Relaxed surfaces of ZrHf3N (Pmn21)

Miller indices refer to the conventional cell with roughly a = 6.5 Å, b = 5.6 Å, c = 5.2 Å. A slab's termination, or an adsorbate's site, needn't be the most stable one. Unless it was free, the lattice is the bulk crystal's, which may come from another functional.

A (011) slab (18 Hf, 6 N and 6 Zr atoms), relaxed in r2SCAN with the first 10 atoms held:
30
Lattice="6.4289 0 0 0 7.6457 0 0 0 25.2255" pbc="T T F"
Hf 0 5.222 11.345
Zr 3.214 5.218 11.306
N 3.214 2.959 11.634
Zr 0 0.706 11.934
Hf 3.214 0.744 11.942
Hf 1.609 3.217 13.153
Hf 4.82 3.217 13.153
N 0 4.71 13.521
Hf 1.605 6.198 13.919
Hf 4.824 6.198 13.919
Zr 3.214 1.51 7.522
Hf 0 1.759 7.734
N 3.214 7.083 7.939
Hf 3.214 5.013 8.071
Zr 0 4.775 8.27
Hf 1.58 7.33 9.352
Hf 4.849 7.33 9.352
N 0 1.224 9.772
Hf 1.612 2.738 10.096
Hf 4.817 2.738 10.096
Hf 0 1.043 15.12
Zr 3.214 1.092 15.172
N 3.214 6.451 15.475
Zr 0 4.14 15.726
Hf 3.214 4.209 15.738
Hf 1.615 6.731 16.911
Hf 4.814 6.731 16.911
N 0 0.477 17.457
Hf 1.532 2.06 17.501
Hf 4.897 2.06 17.501

A (121) slab (60 Hf, 20 N and 20 Zr atoms), relaxed in r2SCAN with the first 38 atoms held:
100
Lattice="9.9894 0 0 -2.9664 16.2044 0 0 0 26.5582" pbc="T T F"
Hf 1.64 7.417 11.243
Hf 0.157 15.519 11.243
Hf -0.64 5.36 11.47
Hf -2.123 13.462 11.47
Hf 8.49 2.302 11.725
Hf 7.007 10.404 11.725
Zr 6.062 0.201 12.123
Zr 4.579 8.303 12.123
Hf 3.711 5.242 12.4
Hf 2.228 13.344 12.4
Hf 1.426 3.191 12.624
Hf -0.057 11.293 12.624
Zr 0.54 0.105 12.886
Zr -0.943 8.207 12.886
N 3.605 3.125 13.076
N 2.85 7.174 13.096
N 2.122 11.227 13.076
N 1.367 15.276 13.096
Hf 6.651 6.152 13.312
Hf 5.168 14.254 13.312
Hf 5.777 3.073 13.555
Hf 4.294 11.175 13.555
Hf 3.497 1.016 13.781
Hf 2.014 9.119 13.781
Hf 1.155 6.06 14.037
Hf -0.328 14.162 14.037
Zr 8.717 3.96 14.435
Zr 7.233 12.062 14.435
Hf 7.849 0.898 14.712
Hf 6.365 9.001 14.712
Hf 4.081 6.949 14.936
Hf 2.597 15.051 14.936
Zr 3.195 3.863 15.197
Zr 1.711 11.965 15.197
N 6.987 2.83 15.407
N 6.259 6.883 15.388
N 5.504 10.932 15.407
N 4.776 14.986 15.388
Zr 9.383 0.684 7.693
Hf 6.842 5.91 7.949
Hf 5.467 13.948 7.938
Hf 4.725 3.777 8.242
Hf 3.279 11.822 8.228
N 6.814 3.747 8.424
N 5.399 11.782 8.362
N 4.62 15.901 8.413
Zr 3.678 0.752 8.485
Zr 2.233 8.899 8.483
N 5.868 7.648 8.643
Hf -0.173 6.682 8.794
Hf -1.678 14.836 8.769
Hf 8.902 3.601 8.953
Hf 7.466 11.728 9.005
Hf 6.667 1.574 9.081
Hf 5.18 9.619 9.115
Hf 4.266 6.573 9.441
Hf 2.963 14.766 9.351
Zr 1.865 4.565 9.804
Zr 0.446 12.678 9.819
Hf 1.112 1.466 10.122
Hf -0.352 9.587 10.138
Hf 7.272 7.62 10.323
Hf 5.8 15.65 10.39
Zr 4.915 12.602 10.62
Zr 6.4 4.479 10.67
N -1.259 11.513 10.749
N 0.2 3.394 10.751
N -0.548 7.475 10.759
N -2.019 15.558 10.81
Hf 4.023 2.426 10.984
Hf 2.539 10.524 11.001
Hf 0.815 1.723 15.556
Hf -0.67 9.848 15.584
Hf 8.424 6.823 15.809
Hf 6.949 14.9 15.813
Hf 6.101 4.792 16.063
Hf 4.63 12.866 16.09
Hf 5.326 1.705 16.339
Hf 3.834 9.796 16.341
Zr -0.145 15.784 16.824
Zr 1.34 7.64 16.873
Hf 0.55 4.644 17.085
Hf -0.944 12.736 17.055
Hf 8.3 2.661 17.197
Hf 6.709 10.791 17.265
Zr 5.891 7.664 17.467
Zr 4.421 15.704 17.472
Hf 3.565 5.401 17.686
N 0.421 2.503 17.757
N -0.407 6.504 17.796
N -1.077 10.602 17.762
Hf 2.06 13.501 17.802
N -1.852 14.595 17.797
Hf 2.538 2.46 17.962
Hf 1.091 10.635 17.97
Hf 0.317 0.379 18.239
Hf -1.186 8.517 18.261
Hf 7.829 5.566 18.462
Hf 6.362 13.629 18.494
Zr 4.082 11.398 18.824

A (031) slab (36 Hf, 12 N and 12 Zr atoms), relaxed in r2SCAN with the first 25 atoms held:
60
Lattice="6.4289 0 0 0 16.4491 0 0 0 25.1546" pbc="T T F"
Hf 1.609 3.123 10.496
Hf 4.82 3.123 10.496
Zr 0 0.334 10.578
Hf 3.214 0.371 10.567
N 3.214 7.027 11.038
Hf 0 13.736 11.504
Zr 3.214 13.714 11.472
Hf 1.605 10.957 11.565
Hf 4.824 10.957 11.565
N 0 9.453 11.901
Zr 0 5.17 12.347
Hf 3.214 5.207 12.336
Hf 1.609 7.959 12.266
Hf 4.82 7.959 12.266
N 3.214 11.863 12.808
Zr 3.214 2.101 13.241
Hf 0 2.122 13.273
Hf 1.605 15.793 13.334
Hf 4.824 15.793 13.334
N 0 14.289 13.67
Hf 1.609 12.795 14.035
Hf 4.82 12.795 14.035
Zr 0 10.005 14.116
Hf 3.214 10.042 14.105
N 3.214 0.25 14.577
Zr 3.214 3.988 7.984
Hf 1.607 1.311 8.091
Hf 4.822 1.311 8.091
Hf 0 4.054 8.06
N 0 16.289 8.199
N 3.214 13.687 8.25
Hf 3.214 11.811 8.834
Hf 1.55 14.774 8.786
Hf 4.879 14.774 8.786
Zr 0 11.955 9.037
N 3.214 2.194 9.285
Zr 3.214 8.812 9.742
Hf 1.608 6.097 9.838
Hf 4.821 6.097 9.838
Hf 0 8.909 9.768
N 0 4.61 10.127
Hf 0 6.95 15.001
Zr 3.214 6.956 15.008
Hf 1.604 4.181 15.068
Hf 4.825 4.181 15.068
N 0 2.689 15.43
Hf 1.609 1.203 15.763
Hf 4.82 1.203 15.763
Zr 0 14.83 15.847
Hf 3.214 14.889 15.82
N 3.214 5.103 16.308
Hf 0 11.713 16.63
Hf 1.548 9.021 16.719
Hf 4.881 9.021 16.719
Zr 3.214 11.747 16.71
N 0 7.528 17.322
Hf 1.602 6.021 17.47
Hf 4.827 6.021 17.47
Zr 0 3.245 17.56
Hf 3.214 3.351 17.551

A (111) slab (24 Hf, 8 N and 8 Zr atoms), relaxed in r2SCAN with the first 15 atoms held:
40
Lattice="7.6457 0 0 3.4679 7.4712 0 0 0 27.8589" pbc="T T F"
Hf 4.915 5.4 12.173
Zr 2.428 3.407 12.38
N 6.404 6.984 12.648
N 4.687 3.24 12.662
Hf 6.902 3.084 12.927
Hf 4.429 1.085 13.151
Hf 1.447 0.692 13.808
Hf 10.069 6.154 14.051
Zr 6.94 5.854 14.558
Hf 4.429 3.848 14.787
Hf 9.093 3.461 15.448
Zr 6.606 1.468 15.655
N 1.219 1.301 15.937
N 2.936 5.045 15.923
Hf 3.434 1.144 16.202
Hf 5.936 2.453 7.69
Zr 2.854 2.18 8.186
Hf 0.295 0.247 8.438
Hf 8.379 7.37 8.97
Zr 5.943 5.274 9.117
N 8.166 5.221 9.351
N 6.441 1.433 9.462
Hf 2.699 5.057 9.618
Hf 7.98 3.067 9.807
Hf 4.927 2.649 10.533
Hf 2.413 0.588 10.756
Zr 6.932 0.314 11.33
Hf 7.903 5.783 11.54
Hf 4.44 6.613 16.408
Hf 9.095 6.239 17.037
Hf 6.603 4.253 17.265
Zr 3.46 3.939 17.858
Hf 0.921 1.887 18.073
Hf 5.671 1.565 18.665
Zr 6.663 6.949 18.91
N 7.161 3.13 19.253
Hf 3.416 6.664 19.321
N 8.908 6.932 19.286
Hf 8.553 4.76 19.575
Hf 5.613 4.337 20.067

A (221) slab (36 Hf, 12 N and 12 Zr atoms), relaxed in r2SCAN with the first 23 atoms held:
60
Lattice="8.5599 0 0 3.7316 11.1389 0 0 0 26.6011" pbc="T T F"
N 5.605 10.776 11.252
Zr 9.252 9.305 11.424
Hf 3.091 3.757 11.452
Hf 3.629 0.671 12.148
Hf 9.777 6.239 12.151
N 8.004 7.581 12.25
Hf 8.66 3.377 12.339
Hf 6.249 8.945 12.342
Hf 6.786 5.884 13.049
Zr 0.625 0.279 13.053
N 1.874 4.398 13.215
Zr 5.521 2.926 13.387
Hf 3.091 8.518 13.414
Hf 3.629 5.431 14.111
Hf 9.777 11 14.113
N 4.272 1.202 14.212
Hf 2.517 2.567 14.304
Hf 8.66 8.137 14.302
Zr 9.185 5.04 15.015
Hf 6.786 10.645 15.011
N 10.433 9.159 15.177
Zr 5.521 7.687 15.349
Hf 7.92 2.14 15.377
Hf 6.844 5.458 7.732
Zr 4.339 10.931 7.694
Hf 7.247 2.278 8.327
Hf 4.783 7.865 8.31
N 11.602 9.22 8.256
Hf 3.835 5.014 8.546
Hf 9.931 10.56 8.58
Hf 10.514 7.488 9.12
Zr 4.282 1.87 9.216
N 5.61 6.067 9.313
Zr 9.174 4.528 9.432
Hf 6.734 10.119 9.475
Hf 1.234 1.471 10.201
Hf 7.401 7.082 10.198
N 7.989 2.804 10.274
Hf 6.229 4.205 10.423
Hf 3.802 9.745 10.436
Hf 6.762 1.114 11.093
Zr 4.351 6.705 11.086
Hf 6.051 4.532 16.03
Hf 3.663 10.23 15.992
N 4.289 5.94 16.215
Hf 2.522 7.347 16.219
Hf 4.878 1.723 16.25
Hf 3.08 4.21 16.968
Zr 9.283 9.861 16.98
N 6.675 2.738 17.142
Zr 1.751 1.37 17.334
Hf 8.284 6.925 17.361
N 6.379 7.487 17.576
Hf 8.449 3.791 17.921
Hf 6.05 9.462 17.856
Hf 7.473 0.967 18.144
Hf 4.834 6.377 18.199
N 4.341 10.752 18.238
Hf 3.087 9.066 18.694
Zr 5.357 3.278 18.764

A (210) slab (24 Hf, 8 N and 8 Zr atoms), relaxed in r2SCAN:
40
Lattice="5.1492 0 0 0 13.0038 0 0 0 26.1649" pbc="T T F"
Hf 0.03 1.084 8.402
Zr 0.012 7.268 8.523
Hf 5.135 10.32 8.482
Hf 0.086 4.14 8.56
N 0.654 12.231 8.77
Hf 2.645 12.134 9.331
Zr 2.579 2.464 9.375
Hf 2.614 8.93 9.41
Hf 2.604 5.674 9.463
N 3.95 10.557 10.249
N 1.312 4.108 10.31
Zr 0.154 12.169 11.103
Hf 0.066 2.51 11.262
Hf 0.041 5.674 11.264
Hf 0.079 9.009 11.296
Hf 2.67 0.827 12.143
Hf 2.636 3.978 12.107
Hf 2.679 10.537 12.119
Zr 2.626 7.356 12.155
N 3.935 2.405 13.064
N 1.36 9.01 13.101
Hf 0.104 0.877 14.046
Zr 0.051 4.058 14.01
Hf 0.095 10.587 14.022
Hf 0.061 7.437 14.058
Hf 2.653 2.405 14.869
Hf 2.615 5.741 14.901
Hf 2.641 8.905 14.903
Zr 2.729 12.249 15.062
N 1.375 0.858 15.916
N 3.886 7.306 15.855
Hf 0.03 5.74 16.702
Hf 0.039 2.485 16.754
Zr 0.004 8.95 16.79
Hf 0.07 12.284 16.833
N 3.228 12.187 17.395
Zr 2.587 4.147 17.642
Hf 2.661 7.275 17.605
Hf 2.561 1.095 17.683
Hf 2.604 10.331 17.763

A (031) slab (36 Hf, 12 N and 12 Zr atoms), relaxed in r2SCAN with the first 25 atoms held:
60
Lattice="6.4289 0 0 0 16.4491 0 0 0 25.182" pbc="T T F"
N 3.214 2.192 10.605
Zr 3.214 8.879 11.038
Hf 1.605 6.121 11.132
Hf 4.824 6.121 11.132
Hf 0 8.9 11.071
N 0 4.618 11.468
Hf 1.609 3.123 11.832
Hf 4.82 3.123 11.832
Zr 0 0.334 11.914
Hf 3.214 0.371 11.903
N 3.214 7.027 12.374
Hf 0 13.736 12.84
Zr 3.214 13.714 12.808
Hf 1.605 10.957 12.901
Hf 4.824 10.957 12.901
N 0 9.453 13.237
Hf 1.609 7.959 13.602
Hf 4.82 7.959 13.602
Zr 0 5.17 13.683
Hf 3.214 5.207 13.672
N 3.214 11.863 14.144
Hf 0 2.122 14.609
Zr 3.214 2.101 14.577
Hf 1.605 15.793 14.67
Hf 4.824 15.793 14.67
Hf 0 15.633 7.649
Zr 3.214 15.574 7.562
Hf 1.607 12.896 7.691
Hf 4.822 12.896 7.691
N 0 11.388 7.835
Zr 0 7.206 8.496
Hf 3.214 7.191 8.509
Hf 1.539 9.905 8.457
Hf 4.89 9.905 8.457
N 3.214 13.792 8.87
Zr 3.214 4.019 9.299
Hf 1.61 1.263 9.403
Hf 4.818 1.263 9.403
Hf 0 4.08 9.359
N 0 16.22 9.705
Hf 3.214 11.967 10.143
Hf 1.617 14.738 10.096
Hf 4.812 14.738 10.096
Zr 0 11.975 10.185
N 0 14.301 15.008
Hf 1.606 12.819 15.33
Hf 4.823 12.819 15.33
Zr 0 9.992 15.437
Hf 3.214 10.097 15.375
N 3.214 0.249 15.9
Hf 0 6.955 16.101
Hf 1.56 4.157 16.385
Hf 4.869 4.157 16.385
Zr 3.214 7.105 16.441
N 0 2.625 16.948
N 3.214 5.205 17
Hf 1.602 1.158 17.066
Hf 4.827 1.158 17.066
Zr 0 14.827 17.146
Hf 3.214 14.936 17.137

A (311) slab (36 Hf, 12 N and 12 Zr atoms), relaxed in r2SCAN with the first 22 atoms held:
60
Lattice="7.6457 0 0 2.7581 13.1044 0 0 0 26.0682" pbc="T T F"
Hf 8.383 7.82 11.099
Hf 9.36 10.851 11.235
Zr 6.23 10.337 11.524
Hf 4.429 0.277 11.657
Hf 4.205 12.712 12.029
Zr 2.428 2.674 12.15
N 4.687 2.388 12.31
N 2.226 8.954 12.302
Hf 6.902 2.12 12.461
Hf 7.897 5.169 12.587
Hf 4.915 4.503 12.966
Hf 5.892 7.534 13.102
Zr 2.762 7.021 13.391
Hf 3.719 10.065 13.524
Hf 8.383 9.395 13.896
Zr 9.364 12.461 14.017
N 6.404 5.638 14.17
N 3.977 12.176 14.178
Hf 6.192 11.908 14.329
Hf 4.429 1.852 14.454
Hf 1.447 1.187 14.834
Hf 2.424 4.217 14.969
Hf 5.884 4.18 7.66
Zr 2.706 4.004 7.922
Hf 3.774 6.853 8.063
Hf 8.359 6.26 8.369
N 3.992 9.004 8.448
Zr 9.398 9.241 8.485
N 6.425 2.538 8.694
Hf 6.148 8.808 8.815
Hf 7.202 11.709 8.99
Hf 4.235 11.096 9.249
Hf 2.436 1.047 9.436
Zr 6.906 0.621 9.505
Hf 7.957 3.606 9.808
Hf 4.847 2.912 10.167
Zr 5.871 5.98 10.248
N 5.684 12.261 10.439
N 8.151 5.725 10.464
Hf 2.732 5.46 10.59
Hf 3.74 8.49 10.752
Zr 6.946 3.762 15.301
Hf 7.897 6.73 15.349
Hf 4.88 6.079 15.701
Zr 5.859 9.058 15.835
N 2.929 2.356 16.029
N 8.108 8.817 16.099
Hf 2.723 8.537 16.152
Hf 3.884 11.53 16.314
Hf 8.204 10.932 16.618
Hf 6.582 1.103 16.77
N 9.701 12.248 16.782
Zr 3.44 0.504 17.06
Hf 4.408 3.507 17.218
Hf 1.428 2.874 17.515
Zr 2.395 5.766 17.656
Hf 6.844 5.383 17.991
N 4.669 5.623 18.006
Hf 8.02 8.085 18.097
Hf 4.777 7.695 18.321
